Relaxed structures: P63/mmc Mg(10-10) on I222 Ag2BaSnSe4(001)

10 cells of Mg(10-10) on 3 of Ag2BaSnSe4(001), with [0001] along [110]; the film is strained by +1.0% and −3.6% in the plane and +0.9% along its normal. The learned potential PET-MAD placed the film on the substrate, for up to three pairs of terminations. DFT then relaxed up to 6 Å on each side of the interface, with the rest of the substrate held and the rest of the film rigid, and the same atoms of each slab alone.

The interface (Ag36Ba18Mg100Se72Sn18), relaxed in r2SCAN+rVV10:
244
Lattice="7.139 7.4785 0 -14.2779 7.4785 0 0 0 50.4" pbc="T T F"
Se -2.003 1.505 6.513
Se -5.154 5.999 6.51
Se 1.985 5.999 6.51
Se -9.142 8.983 6.513
Se -2.003 8.983 6.513
Se -5.154 13.478 6.51
Ag -0.009 0.016 6.662
Ag -7.148 7.494 6.662
Ag -0.009 7.494 6.662
Sn -10.716 7.487 7.836
Sn -3.577 7.487 7.836
Sn 3.562 7.487 7.836
Ba -7.142 3.743 8.123
Ba -0.003 3.743 8.123
Ba -7.142 11.222 8.123
Se -9.286 6.001 9.379
Se -2.147 6.001 9.379
Se 4.992 6.001 9.379
Se -12.136 8.972 9.39
Se -4.997 8.972 9.39
Se 2.142 8.972 9.39
Ag 0.001 0.003 9.586
Ag -7.138 7.482 9.586
Ag 0.001 7.482 9.586
Ag -3.568 3.747 10.625
Ag 3.571 3.747 10.625
Ag -3.568 11.225 10.625
Se -1.463 2.244 10.719
Se -5.681 5.241 10.718
Se 1.458 5.241 10.718
Se -8.602 9.723 10.719
Se -1.463 9.723 10.719
Se -5.681 12.72 10.718
Sn -7.139 3.739 12.152
Sn 0 3.739 12.152
Ba -10.708 7.478 12.152
Ba -3.57 7.479 12.152
Ba 3.57 7.478 12.152
Sn -7.139 11.218 12.152
Se 1.465 2.261 13.605
Ag -3.57 3.739 13.644
Ag 3.57 3.739 13.644
Se -8.604 5.218 13.605
Se -1.465 5.218 13.605
Se -5.674 9.739 13.605
Se 1.465 9.739 13.605
Ag -3.57 11.218 13.644
Se -8.604 12.696 13.605
Ag 0 0 14.835
Ag -7.139 7.479 14.835
Ag 0 7.479 14.835
Se -2.105 1.479 14.874
Se -5.034 6 14.874
Se 2.105 6 14.874
Se -9.244 8.957 14.874
Se -2.105 8.957 14.874
Se -5.034 13.478 14.874
Ba -7.139 3.739 16.327
Ba 0 3.739 16.327
Sn -10.708 7.478 16.327
Sn -3.57 7.479 16.327
Sn 3.57 7.478 16.327
Ba -7.139 11.218 16.327
Ag 0 0 17.819
Se -9.244 6 17.779
Se -2.105 6 17.779
Se 5.034 6 17.779
Ag -7.139 7.479 17.819
Ag 0 7.479 17.819
Se -12.173 8.957 17.779
Se -5.034 8.957 17.779
Se 2.105 8.957 17.779
Se -1.465 2.261 19.049
Ag -3.57 3.739 19.01
Ag 3.57 3.739 19.01
Se -5.674 5.218 19.049
Se 1.465 5.218 19.049
Se -8.604 9.739 19.049
Se -1.465 9.739 19.049
Ag -3.57 11.218 19.01
Se -5.674 12.696 19.049
Sn -7.139 3.739 20.502
Sn 0 3.739 20.502
Ba -10.708 7.478 20.502
Ba -3.57 7.479 20.502
Ba 3.57 7.478 20.502
Sn -7.139 11.218 20.502
Se 1.465 2.261 21.954
Ag -3.57 3.739 21.993
Ag 3.57 3.739 21.993
Se -8.604 5.218 21.954
Se -1.465 5.218 21.954
Se -5.674 9.739 21.954
Se 1.465 9.739 21.954
Ag -3.57 11.218 21.993
Se -8.604 12.696 21.954
Ag 0 0 23.184
Se -2.105 1.479 23.223
Se -5.034 6 23.223
Se 2.105 6 23.223
Ag -7.139 7.479 23.184
Ag 0 7.479 23.184
Se -9.244 8.957 23.223
Se -2.105 8.957 23.223
Se -5.034 13.478 23.223
Ba -7.139 3.739 24.676
Ba 0 3.739 24.676
Sn -10.708 7.478 24.676
Sn -3.57 7.479 24.676
Sn 3.57 7.478 24.676
Ba -7.139 11.218 24.676
Se -1.968 6.013 26.02
Se 2.122 9.104 26
Se -9.186 5.984 26.062
Se 5.042 6.01 26.148
Se -12.238 8.967 26.065
Se -4.96 9.034 26.12
Ag 7.126 7.468 26.233
Ag 0.031 7.615 26.185
Ag -7.219 7.709 26.394
Se 1.462 5.162 27.241
Se -5.534 5.338 27.289
Ag -10.613 11.262 27.296
Ag -3.448 3.813 27.423
Ag -3.442 11.336 27.463
Se -1.406 2.244 27.729
Se -8.555 9.822 27.732
Se -5.762 12.635 27.694
Se -1.215 9.971 27.753
Ba -10.647 7.544 28.507
Ba -3.253 7.52 28.541
Ba 3.191 7.53 28.574
Sn 0.646 3.451 29.045
Sn -6.569 3.894 29.182
Sn -5.742 10.278 29.303
Mg -6.769 13.102 30.047
Ag -2.568 2.835 30.158
Se -1.218 5.19 30.202
Se -8.676 5.628 30.249
Ag -3.043 10.813 30.303
Ag -8.505 9.95 30.411
Se 5.044 5.93 30.575
Se -12.807 7.849 30.936
Se 0.851 8.282 30.962
Se -5.057 7.047 31.113
Mg -4.734 2.807 31.764
Mg -11.03 9.706 31.849
Mg 4.818 8.163 31.905
Mg 1.028 4.47 31.999
Mg -6.753 5.232 32.018
Mg -8.873 7.563 32.018
Mg -5.387 11.158 32.105
Mg -0.993 6.799 32.153
Mg -3.341 8.881 32.17
Mg -1.82 3.639 32.758
Mg 4.023 5.143 32.829
Mg -0.454 9.713 32.825
Mg -2.511 11.952 32.855
Mg 0.358 1.552 33.009
Mg -11.834 6.61 32.998
Mg -3.877 5.841 33.072
Mg 1.899 7.304 33.117
Mg -8.217 10.363 33.08
Mg -6.126 8.219 33.16
Mg 2.178 3.304 34.709
Mg -5.742 3.976 34.673
Mg 3.581 9.246 34.74
Mg -0.028 5.491 34.77
Mg -7.882 6.292 34.765
Mg 5.716 7.068 34.769
Mg -2.157 7.78 34.811
Mg -10.062 8.476 34.775
Mg -4.334 10.037 34.839
Mg -6.473 12.291 34.79
Mg -2.864 4.735 35.734
Mg 0.696 8.519 35.734
Mg -1.463 10.768 35.728
Mg -9.309 11.522 35.729
Mg -0.729 2.546 35.757
Mg 2.87 6.248 35.781
Mg -5.019 6.979 35.793
Mg -12.882 7.784 35.765
Mg -7.199 9.259 35.831
Mg -3.595 12.999 35.751
Mg -4.675 2.9 37.6
Mg 1.036 4.396 37.6
Mg -6.817 5.144 37.6
Mg -1.105 6.639 37.6
Mg -8.958 7.387 37.6
Mg 4.606 8.135 37.6
Mg -3.247 8.883 37.6
Mg -11.1 9.631 37.6
Mg -5.389 11.127 37.6
Mg -7.531 13.37 37.6
Mg 0.323 1.403 38.543
Mg -1.819 3.647 38.543
Mg 3.893 5.142 38.543
Mg -3.96 5.89 38.543
Mg -11.813 6.638 38.543
Mg 1.751 7.386 38.543
Mg -6.102 8.134 38.543
Mg -0.391 9.63 38.543
Mg -8.244 10.377 38.543
Mg -2.532 11.873 38.543
Mg 2.108 3.275 40.37
Mg -5.745 4.023 40.37
Mg -0.034 5.519 40.37
Mg -7.887 6.266 40.37
Mg 5.677 7.014 40.37
Mg -2.175 7.762 40.37
Mg -10.028 8.51 40.37
Mg 3.536 9.258 40.37
Mg -4.317 10.006 40.37
Mg -6.459 12.249 40.37
Mg -0.749 2.525 41.28
Mg -2.891 4.768 41.28
Mg 2.82 6.264 41.28
Mg -5.033 7.012 41.28
Mg -12.885 7.76 41.28
Mg 0.679 8.508 41.28
Mg -7.174 9.255 41.28
Mg -1.463 10.751 41.28
Mg -9.316 11.499 41.28
Mg -3.605 12.995 41.28
Mg -4.676 2.901 43.167
Mg 1.036 4.396 43.167
Mg -6.817 5.144 43.167
Mg -1.106 6.64 43.167
Mg -8.959 7.388 43.167
Mg 4.605 8.135 43.167
Mg -3.248 8.883 43.167
Mg -11.101 9.631 43.167
Mg -5.389 11.127 43.167
Mg -7.531 13.37 43.167
Mg 0.322 1.404 43.999
Mg -1.819 3.648 43.999
Mg 3.892 5.143 43.999
Mg -3.961 5.891 43.999
Mg -11.814 6.639 43.999
Mg 1.75 7.387 43.999
Mg -6.103 8.135 43.999
Mg -0.392 9.631 43.999
Mg -8.244 10.378 43.999
Mg -2.533 11.874 43.999

The strained slab of P63/mmc Mg(10-10) alone (Mg100), relaxed in r2SCAN+rVV10:
100
Lattice="7.139 7.4785 0 -14.2779 7.4785 0 0 0 25.6" pbc="T T F"
Mg -4.661 2.929 6.822
Mg 1.05 4.425 6.824
Mg -6.803 5.173 6.823
Mg -1.091 6.669 6.823
Mg -8.945 7.416 6.824
Mg 4.619 8.164 6.823
Mg -3.233 8.912 6.822
Mg -11.086 9.66 6.824
Mg -5.374 11.156 6.82
Mg -7.517 13.399 6.823
Mg 0.336 1.435 7.645
Mg -1.806 3.677 7.644
Mg 3.906 5.172 7.645
Mg -3.947 5.92 7.644
Mg -11.801 6.668 7.647
Mg 1.764 7.416 7.646
Mg -6.089 8.164 7.643
Mg -0.378 9.66 7.645
Mg -8.23 10.407 7.644
Mg -2.52 11.903 7.645
Mg 2.121 3.303 9.561
Mg -5.732 4.05 9.56
Mg -0.021 5.546 9.56
Mg -7.874 6.293 9.56
Mg 5.691 7.042 9.559
Mg -2.163 7.79 9.56
Mg -10.016 8.538 9.561
Mg 3.548 9.285 9.56
Mg -4.305 10.033 9.559
Mg -6.446 12.276 9.56
Mg -0.735 2.555 10.476
Mg -2.877 4.799 10.475
Mg 2.835 6.294 10.475
Mg -5.019 7.042 10.475
Mg -12.871 7.79 10.476
Mg 0.693 8.538 10.475
Mg -7.16 9.285 10.475
Mg -1.449 10.781 10.475
Mg -9.301 11.529 10.475
Mg -3.591 13.025 10.476
Mg -4.662 2.929 12.329
Mg 1.049 4.425 12.329
Mg -6.804 5.173 12.329
Mg -1.093 6.669 12.329
Mg -8.945 7.417 12.329
Mg 4.619 8.164 12.329
Mg -3.234 8.912 12.329
Mg -11.087 9.66 12.329
Mg -5.376 11.156 12.329
Mg -7.518 13.399 12.329
Mg 0.336 1.432 13.272
Mg -1.806 3.676 13.272
Mg 3.905 5.172 13.272
Mg -3.948 5.92 13.272
Mg -11.8 6.668 13.272
Mg 1.764 7.415 13.272
Mg -6.089 8.163 13.272
Mg -0.378 9.659 13.272
Mg -8.231 10.407 13.272
Mg -2.52 11.902 13.272
Mg 2.121 3.304 15.099
Mg -5.732 4.052 15.099
Mg -0.021 5.548 15.099
Mg -7.874 6.295 15.099
Mg 5.69 7.043 15.099
Mg -2.163 7.791 15.099
Mg -10.016 8.539 15.099
Mg 3.549 9.287 15.099
Mg -4.304 10.035 15.099
Mg -6.446 12.278 15.099
Mg -0.736 2.554 16.009
Mg -2.878 4.798 16.009
Mg 2.833 6.293 16.009
Mg -5.02 7.041 16.009
Mg -12.873 7.789 16.009
Mg 0.691 8.537 16.009
Mg -7.161 9.285 16.009
Mg -1.45 10.78 16.009
Mg -9.303 11.528 16.009
Mg -3.592 13.024 16.009
Mg -4.663 2.93 17.896
Mg 1.048 4.425 17.896
Mg -6.804 5.173 17.896
Mg -1.093 6.669 17.896
Mg -8.946 7.417 17.896
Mg 4.618 8.165 17.896
Mg -3.235 8.913 17.896
Mg -11.088 9.66 17.896
Mg -5.377 11.156 17.896
Mg -7.518 13.4 17.896
Mg 0.335 1.433 18.728
Mg -1.806 3.677 18.728
Mg 3.905 5.173 18.728
Mg -3.948 5.92 18.728
Mg -11.801 6.668 18.728
Mg 1.763 7.416 18.728
Mg -6.09 8.164 18.728
Mg -0.379 9.66 18.728
Mg -8.232 10.408 18.728
Mg -2.52 11.903 18.728
